Relaxed structures: Fm-3m BaF2(111) on P42/mnm GeO2(100)

4 cells of BaF2(111) on 5 of GeO2(100), with [10-1] along [010]; the film is strained by +1.1% and −4.7% in the plane and +1.7% along its normal. The learned potential PET-MAD placed the film on the substrate, for up to three pairs of terminations. DFT then relaxed up to 6 Å on each side of the interface, with the rest of the substrate held and the rest of the film rigid, and the same atoms of each slab alone.

The interface (24 Ba, 48 F, 40 Ge and 80 O atoms), relaxed in r2SCAN+rVV10:
192
Lattice="0 4.3996 0 -14.3764 0 0 0 0 53.76" pbc="T T F"
O -11.502 1.603 7.445
O -8.627 1.603 7.445
O -5.751 1.603 7.445
O -2.876 1.603 7.445
O -0.001 1.603 7.445
Ge -12.94 2.125 8.417
Ge -10.064 2.125 8.417
Ge -7.189 2.125 8.417
Ge -4.314 2.125 8.417
Ge -1.438 2.125 8.417
O -11.501 3.203 9.188
O -8.626 3.203 9.188
O -5.75 3.203 9.188
O -2.875 3.203 9.188
O 0 3.203 9.188
O -12.939 0.923 9.802
O -10.064 0.923 9.802
O -7.188 0.923 9.802
O -4.313 0.923 9.802
O -1.438 0.923 9.802
Ge -11.501 0.002 10.616
Ge -8.626 0.002 10.616
Ge -5.75 0.002 10.616
Ge -2.875 0.002 10.616
Ge 0 0.002 10.616
O -12.938 3.545 11.46
O -10.063 3.545 11.46
O -7.188 3.545 11.46
O -4.312 3.545 11.46
O -1.437 3.545 11.46
O -11.501 1.345 11.967
O -8.626 1.345 11.967
O -5.751 1.345 11.967
O -2.875 1.345 11.967
O 0 1.345 11.967
Ge -12.939 2.2 12.819
Ge -10.063 2.2 12.819
Ge -7.188 2.2 12.819
Ge -4.313 2.2 12.819
Ge -1.438 2.2 12.819
O -11.501 3.055 13.674
O -8.626 3.055 13.674
O -5.75 3.055 13.674
O -2.875 3.055 13.674
O 0 3.055 13.674
O -12.939 0.856 14.163
O -10.063 0.856 14.163
O -7.188 0.856 14.163
O -4.313 0.856 14.163
O -1.438 0.856 14.163
Ge -11.501 0 15.018
Ge -8.626 0 15.018
Ge -5.75 0 15.018
Ge -2.875 0 15.018
Ge 0 0 15.018
O -12.939 3.544 15.874
O -10.063 3.544 15.874
O -7.188 3.544 15.874
O -4.313 3.544 15.874
O -1.438 3.544 15.874
O -11.501 1.344 16.363
O -8.626 1.344 16.363
O -5.75 1.344 16.363
O -2.875 1.344 16.363
O 0 1.344 16.363
Ge -12.939 2.2 17.218
Ge -10.063 2.2 17.218
Ge -7.188 2.2 17.218
Ge -4.313 2.2 17.218
Ge -1.438 2.2 17.218
O -11.501 3.055 18.074
O -8.626 3.055 18.074
O -5.75 3.055 18.074
O -2.875 3.055 18.074
O 0 3.055 18.074
O -12.939 0.856 18.562
O -10.063 0.856 18.562
O -7.188 0.856 18.562
O -4.313 0.856 18.562
O -1.438 0.856 18.562
Ge -11.501 0 19.418
Ge -8.626 0 19.418
Ge -5.75 0 19.418
Ge -2.875 0 19.418
Ge 0 0 19.418
O -10.067 3.533 20.25
O -12.932 3.543 20.256
O -7.187 3.535 20.266
O -1.434 3.545 20.27
O -4.311 3.557 20.29
O -11.499 1.32 20.755
O -8.616 1.33 20.766
O -0.01 1.324 20.779
O -5.732 1.352 20.796
O -2.878 1.355 20.803
Ge -12.944 2.186 21.559
Ge -10.052 2.182 21.569
Ge -7.15 2.194 21.631
Ge -1.464 2.212 21.634
Ge -4.305 2.25 21.711
O -14.342 3.096 22.405
O -11.504 3.092 22.385
O -8.635 3.078 22.39
O -5.78 3.132 22.506
O -2.832 3.148 22.494
O -7.228 0.943 23.043
O -12.924 0.983 22.987
O -10.064 0.987 23.027
O -4.294 0.982 23.068
O -1.382 0.992 23.063
Ge -14.346 4.305 23.737
Ge -11.481 4.33 23.709
Ge -8.632 4.262 23.74
Ge -5.75 0.052 23.937
Ge -2.845 0.049 23.961
O -4.304 3.621 24.691
O -10.086 3.659 24.662
O -7.293 3.727 24.826
O -1.304 3.721 24.78
O -12.876 3.856 24.777
F -5.765 1.316 25.311
F -2.834 1.226 25.442
F -10.143 1.156 26.543
Ba -7.771 1.104 27.119
Ba -4.259 2.873 27.116
Ba -0.582 0.983 27.199
Ba -11.339 3.294 27.228
F -13.839 3.185 27.326
F -5.301 0.708 28.062
F -2.031 3.196 28.081
F -8.644 3.303 28.064
F -12.462 1.042 28.187
F -7.747 1.038 29.794
F -0.654 0.976 29.826
F -4.247 3.081 29.84
F -11.303 3.204 29.893
Ba -5.34 0.921 30.794
Ba -12.538 0.993 30.756
Ba -8.918 3.204 30.783
Ba -1.757 3.174 30.759
F -10.092 0.973 31.719
F -2.904 0.973 31.719
F -13.686 3.173 31.719
F -6.498 3.173 31.719
F -12.56 0.975 33.473
F -5.372 0.975 33.473
F -8.966 3.174 33.473
F -1.778 3.174 33.473
Ba -10.128 0.974 34.404
Ba -2.94 0.974 34.404
Ba -13.722 3.174 34.404
Ba -6.534 3.174 34.404
F -7.696 0.973 35.334
F -0.508 0.973 35.334
F -11.29 3.173 35.334
F -4.102 3.173 35.334
F -10.164 0.975 37.088
F -2.976 0.975 37.088
F -13.758 3.174 37.088
F -6.57 3.174 37.088
Ba -7.732 0.974 38.019
Ba -0.544 0.974 38.019
Ba -11.326 3.174 38.019
Ba -4.138 3.174 38.019
F -12.488 0.973 38.949
F -5.3 0.973 38.949
F -8.894 3.173 38.949
F -1.706 3.173 38.949
F -7.768 0.975 40.704
F -0.58 0.975 40.704
F -11.362 3.174 40.704
F -4.174 3.174 40.704
Ba -12.517 0.974 41.647
Ba -5.329 0.974 41.647
Ba -8.923 3.174 41.647
Ba -1.735 3.174 41.647
F -10.076 0.974 42.598
F -2.887 0.974 42.598
F -13.67 3.174 42.598
F -6.481 3.174 42.598
F -12.541 0.971 44.306
F -5.353 0.971 44.306
F -8.947 3.171 44.306
F -1.759 3.171 44.306
Ba -10.109 0.969 45.26
Ba -2.921 0.969 45.26
Ba -13.703 3.169 45.26
Ba -6.515 3.169 45.26
F -7.678 0.971 46.141
F -0.49 0.971 46.141
F -11.272 3.171 46.141
F -4.084 3.171 46.141

The strained slab of Fm-3m BaF2(111) alone (24 Ba and 48 F atoms), relaxed in r2SCAN+rVV10:
72
Lattice="0 4.3996 0 -14.3764 0 0 0 0 33.6" pbc="T T F"
F -10.07 1.054 6.874
F -2.881 1.052 6.872
F -13.663 3.255 6.873
F -6.474 3.253 6.872
Ba -0.455 1.048 7.751
Ba -7.643 1.052 7.751
Ba -11.237 3.251 7.755
Ba -4.048 3.25 7.753
F -5.208 1.05 8.707
F -12.397 1.051 8.708
F -1.614 3.249 8.705
F -8.8 3.252 8.706
F -7.671 1.053 10.414
F -0.484 1.051 10.412
F -11.265 3.252 10.414
F -4.077 3.251 10.414
Ba -12.422 1.051 11.365
Ba -5.234 1.05 11.365
Ba -8.827 3.251 11.364
Ba -1.64 3.25 11.364
F -9.979 1.052 12.306
F -2.791 1.052 12.306
F -13.573 3.251 12.306
F -6.385 3.251 12.306
F -12.447 1.053 14.061
F -5.259 1.053 14.061
F -8.853 3.253 14.061
F -1.665 3.253 14.061
Ba -10.015 1.053 14.991
Ba -2.826 1.053 14.991
Ba -13.609 3.253 14.991
Ba -6.421 3.253 14.991
F -7.583 1.052 15.921
F -0.394 1.052 15.921
F -11.177 3.251 15.921
F -3.989 3.251 15.921
F -10.051 1.053 17.676
F -2.863 1.053 17.676
F -13.645 3.253 17.676
F -6.457 3.253 17.676
Ba -7.619 1.053 18.607
Ba -0.43 1.053 18.607
Ba -11.213 3.253 18.607
Ba -4.024 3.253 18.607
F -12.375 1.052 19.537
F -5.186 1.052 19.537
F -8.781 3.251 19.537
F -1.592 3.251 19.537
F -7.655 1.053 21.291
F -0.467 1.053 21.291
F -11.249 3.253 21.291
F -4.061 3.253 21.291
Ba -12.404 1.053 22.234
Ba -5.215 1.053 22.234
Ba -8.81 3.252 22.234
Ba -1.621 3.252 22.234
F -9.962 1.053 23.185
F -2.774 1.053 23.185
F -13.556 3.252 23.185
F -6.368 3.252 23.185
F -12.428 1.05 24.894
F -5.24 1.05 24.894
F -8.834 3.249 24.894
F -1.646 3.249 24.894
Ba -9.996 1.048 25.847
Ba -2.808 1.048 25.847
Ba -13.59 3.248 25.847
Ba -6.402 3.248 25.847
F -7.565 1.05 26.728
F -0.377 1.05 26.728
F -11.159 3.25 26.728
F -3.971 3.25 26.728
